Relaxed structures: P21/c Ag2SiS3(001) on Fm-3m NaF(100)

1 cell of Ag2SiS3(001) on 4 of NaF(100), with [010] along [011]; the film is strained by −2.4% and −2.8% in the plane and +3.6% along its normal. The learned potential PET-MAD placed the film on the substrate, for up to three pairs of terminations. DFT then relaxed up to 6 Å on each side of the interface, with the rest of the substrate held and the rest of the film rigid, and the same atoms of each slab alone.

The interface (16 Ag, 32 F, 32 Na, 24 S and 8 Si atoms), relaxed in r2SCAN+rVV10:
112
Lattice="6.4288 0 0 0 6.4288 0 0 0 56" pbc="T T F"
F 0.002 3.213 7.619
F 3.216 3.213 7.619
F 0.002 6.427 7.619
F 3.216 6.427 7.619
Na 1.608 1.605 7.655
Na 4.822 1.605 7.655
Na 1.608 4.819 7.655
Na 4.822 4.819 7.655
Na 0.006 0.003 9.929
Na 3.22 0.003 9.929
F 1.615 1.611 9.935
F 4.829 1.611 9.935
Na 0.006 3.217 9.929
Na 3.22 3.217 9.929
F 1.615 4.825 9.935
F 4.829 4.825 9.935
F 0 0 12.223
F 3.214 0 12.223
Na 1.607 1.607 12.223
Na 4.822 1.607 12.223
F 0 3.214 12.223
F 3.214 3.214 12.223
Na 1.607 4.822 12.223
Na 4.822 4.822 12.223
Na 0 0 14.496
Na 3.214 0 14.496
F 1.607 1.607 14.496
F 4.822 1.607 14.496
Na 0 3.214 14.496
Na 3.214 3.214 14.496
F 1.607 4.822 14.496
F 4.822 4.822 14.496
F 0 0 16.769
F 3.214 0 16.769
Na 1.607 1.607 16.769
Na 4.822 1.607 16.769
F 0 3.214 16.769
F 3.214 3.214 16.769
Na 1.607 4.822 16.769
Na 4.822 4.822 16.769
Na 3.21 0.004 19.058
Na 6.427 0.004 19.059
F 1.605 1.61 19.058
F 4.819 1.609 19.059
Na 3.211 3.214 19.062
Na 6.427 3.214 19.059
F 1.605 4.822 19.056
F 4.819 4.823 19.053
F 0.001 0.012 21.345
F 3.203 0.011 21.343
F 6.427 3.21 21.347
Na 1.602 4.822 21.345
Na 4.815 4.823 21.327
Na 1.602 1.614 21.355
Na 4.815 1.612 21.36
F 3.205 3.21 21.357
F 4.815 1.606 23.644
Na 6.395 3.258 23.646
F 1.593 4.824 23.598
F 4.815 4.832 23.569
Na 3.224 6.398 23.626
Na 6.394 6.398 23.623
F 1.598 1.62 23.717
Na 3.237 3.258 23.669
Ag 1.421 1.563 26.13
S 3.164 6.361 26.535
S 5.926 3.045 26.617
Ag 5.373 0.701 27.317
S 2.66 3.385 28.085
Si 0.506 3.533 28.386
Si 2.557 5.543 28.356
S 0.421 5.674 28.728
Ag 3.983 2.083 29.722
S 3.517 6.092 30.136
S 6.4 2.54 30.159
Ag 1.769 1.125 31.395
Ag 5 4.412 31.35
S 3.191 3.014 32.565
S 0.279 5.895 32.609
Ag 0.818 3.506 33.086
S 3.614 6.33 34.038
Si 3.731 2.04 34.34
Si 5.753 0.045 34.377
S 5.87 2.184 34.676
Ag 2.242 5.008 35.63
S 2.778 2.619 36.107
S 6.297 5.503 36.152
Ag 1.282 0.962 37.322
Ag 4.482 4.102 37.37
S 3.081 5.992 38.541
S 5.996 2.444 38.57
Ag 5.465 0.061 39.051
S 2.67 2.894 40.01
Si 0.534 3.002 40.338
Si 2.521 5.038 40.32
S 0.384 5.145 40.648
Ag 4.009 1.548 41.61
S 6.397 2.043 42.112
S 3.483 5.592 42.091
Ag 1.769 0.649 43.337
Ag 5 3.937 43.292
S 3.202 2.523 44.509
S 0.295 5.406 44.599
Ag 0.806 2.992 44.912
S 3.627 5.847 45.985
Si 3.733 1.553 46.291
Si 5.759 5.985 46.375
S 5.891 1.709 46.547
Ag 2.052 4.379 47.343
S 2.785 2.089 48.081
S 6.343 5.264 48.251
Ag 4.655 3.595 48.381

The strained slab of P21/c Ag2SiS3(001) alone (16 Ag, 24 S and 8 Si atoms), relaxed in r2SCAN+rVV10:
48
Lattice="6.4288 0 0 0 6.4288 0 0 0 35.84" pbc="T T F"
Ag 1.411 1.476 6.853
S 3.126 6.259 7.029
S 5.964 2.992 7.185
Ag 5.282 0.678 7.914
S 2.659 3.361 8.705
Si 2.542 5.521 8.902
Si 0.498 3.509 8.973
S 0.403 5.651 9.294
Ag 3.985 2.073 10.337
S 3.499 6.087 10.684
S 6.392 2.536 10.758
Ag 4.99 4.42 11.926
Ag 1.758 1.132 11.97
S 3.181 3.022 13.141
S 0.268 5.902 13.185
Ag 0.807 3.514 13.661
S 3.603 6.337 14.614
Si 3.72 2.047 14.915
Si 5.742 0.052 14.953
S 5.859 2.191 15.252
Ag 2.232 5.016 16.206
S 2.767 2.627 16.682
S 6.286 5.51 16.727
Ag 1.271 0.969 17.898
Ag 4.472 4.109 17.946
S 5.986 2.451 19.145
S 3.071 6 19.116
Ag 5.454 0.068 19.626
S 2.66 2.901 20.586
Si 0.524 3.01 20.913
Si 2.51 5.045 20.895
S 0.373 5.152 21.223
Ag 3.998 1.556 22.186
S 6.386 2.05 22.688
S 3.473 5.599 22.666
Ag 1.758 0.656 23.912
Ag 4.99 3.944 23.868
S 3.191 2.53 25.084
S 0.285 5.414 25.175
Ag 0.795 3 25.488
S 3.616 5.854 26.56
Si 3.722 1.56 26.867
Si 5.748 5.992 26.951
S 5.881 1.716 27.123
Ag 2.042 4.386 27.918
S 2.774 2.097 28.656
S 6.333 5.271 28.826
Ag 4.644 3.602 28.956

The interface (16 Ag, 32 F, 32 Na, 24 S and 8 Si atoms), relaxed in r2SCAN+rVV10:
112
Lattice="6.4288 0 0 0 6.4288 0 0 0 56" pbc="T T F"
F 0.002 3.213 7.617
F 3.216 3.213 7.617
F 0.002 6.427 7.617
F 3.216 6.427 7.617
Na 1.608 1.605 7.653
Na 4.822 1.605 7.653
Na 1.608 4.819 7.653
Na 4.822 4.819 7.653
Na 0.006 0.003 9.927
Na 3.22 0.003 9.927
F 1.615 1.611 9.933
F 4.829 1.611 9.933
Na 0.006 3.217 9.927
Na 3.22 3.217 9.927
F 1.615 4.825 9.933
F 4.829 4.825 9.933
F 0 0 12.221
F 3.214 0 12.221
Na 1.607 1.607 12.221
Na 4.822 1.607 12.221
F 0 3.214 12.221
F 3.214 3.214 12.221
Na 1.607 4.822 12.221
Na 4.822 4.822 12.221
Na 0 0 14.494
Na 3.214 0 14.494
F 1.607 1.607 14.494
F 4.822 1.607 14.494
Na 0 3.214 14.494
Na 3.214 3.214 14.494
F 1.607 4.822 14.494
F 4.822 4.822 14.494
F 0 0 16.767
F 3.214 0 16.767
Na 1.607 1.607 16.767
Na 4.822 1.607 16.767
F 0 3.214 16.767
F 3.214 3.214 16.767
Na 1.607 4.822 16.767
Na 4.822 4.822 16.767
Na 0.003 0.005 19.059
Na 3.213 0.005 19.056
F 1.607 1.611 19.056
F 4.824 1.611 19.053
Na 0.003 3.218 19.056
Na 3.213 3.217 19.056
F 1.608 4.827 19.056
F 4.823 4.826 19.051
F 3.209 0.016 21.341
Na 4.827 1.616 21.342
F 0.01 3.22 21.344
F 3.209 3.218 21.342
Na 4.825 4.832 21.325
F 0.01 0.013 21.355
Na 1.605 1.615 21.353
Na 1.608 4.832 21.357
F 4.828 1.627 23.596
Na 3.256 3.255 23.619
Na 6.394 3.254 23.64
F 1.619 4.834 23.64
F 4.82 4.834 23.567
Na 3.255 6.424 23.624
F 1.604 1.623 23.716
Na 6.396 6.411 23.672
Ag 1.68 1.833 26.125
S 3.313 0.094 26.544
S 0.193 3.763 26.594
Ag 2.534 4.311 27.31
S 6.293 0.611 28.082
Si 4.138 0.71 28.358
Si 6.143 2.767 28.372
S 3.999 2.845 28.721
Ag 1.173 5.721 29.718
S 3.59 6.159 30.135
S 0.684 3.303 30.15
Ag 2.182 1.619 31.346
Ag 5.38 4.76 31.39
S 0.373 0.221 32.561
S 3.889 3.102 32.605
Ag 4.428 0.713 33.081
S 0.796 3.536 34.034
Si 0.912 5.675 34.336
Si 2.935 3.68 34.373
S 3.051 5.82 34.672
Ag 5.853 2.215 35.626
S 3.479 2.709 36.147
S 6.388 6.255 36.103
Ag 4.892 4.597 37.318
Ag 1.664 1.308 37.366
S 0.263 3.199 38.536
S 3.178 6.08 38.566
Ag 2.646 3.696 39.046
S 6.281 0.101 40.006
Si 4.145 0.209 40.333
Si 6.131 2.245 40.315
S 3.994 2.352 40.643
Ag 1.19 5.184 41.606
S 0.665 2.798 42.086
S 3.579 5.678 42.108
Ag 2.182 1.143 43.288
Ag 5.38 4.284 43.332
S 3.902 2.601 44.526
S 0.4 6.161 44.582
Ag 4.424 0.2 44.905
S 0.818 3.052 45.992
Si 2.954 3.143 46.315
Si 0.971 5.183 46.355
S 3.119 5.308 46.543
Ag 5.759 1.491 47.348
S 3.482 2.226 48.124
S 0.237 5.784 48.22
Ag 4.995 4.1 48.386

The strained slab of P21/c Ag2SiS3(001) alone (16 Ag, 24 S and 8 Si atoms), relaxed in r2SCAN+rVV10:
48
Lattice="6.4288 0 0 0 6.4288 0 0 0 35.84" pbc="T T F"
Ag 1.769 1.846 6.845
S 3.414 0.131 7.043
S 0.246 3.724 7.155
Ag 2.553 4.404 7.906
S 6.319 0.615 8.704
Si 4.162 0.728 8.907
Si 6.167 2.779 8.956
S 4.022 2.866 9.285
Ag 1.188 5.725 10.336
S 0.686 3.316 10.746
S 3.598 6.183 10.688
Ag 2.176 1.635 11.924
Ag 5.373 4.776 11.969
S 0.367 0.237 13.139
S 3.883 3.118 13.183
Ag 4.422 0.729 13.66
S 0.79 3.552 14.612
Si 0.906 5.691 14.914
Si 2.929 3.696 14.951
S 3.045 5.836 15.25
Ag 5.846 2.231 16.204
S 3.472 2.725 16.726
S 6.382 6.271 16.681
Ag 1.658 1.325 17.944
Ag 4.886 4.613 17.896
S 0.257 3.215 19.114
S 3.172 6.096 19.144
Ag 2.64 3.712 19.625
S 6.274 0.117 20.584
Si 4.138 0.225 20.912
Si 6.125 2.261 20.894
S 3.988 2.368 21.222
Ag 1.184 5.2 22.184
S 0.659 2.814 22.665
S 3.573 5.694 22.686
Ag 2.176 1.159 23.866
Ag 5.373 4.3 23.91
S 3.896 2.617 25.105
S 0.394 6.177 25.16
Ag 4.417 0.216 25.484
S 0.812 3.068 26.571
Si 2.948 3.159 26.894
Si 0.964 5.199 26.933
S 3.112 5.324 27.121
Ag 5.753 1.508 27.926
S 3.475 2.242 28.702
S 0.231 5.801 28.798
Ag 4.989 4.116 28.964
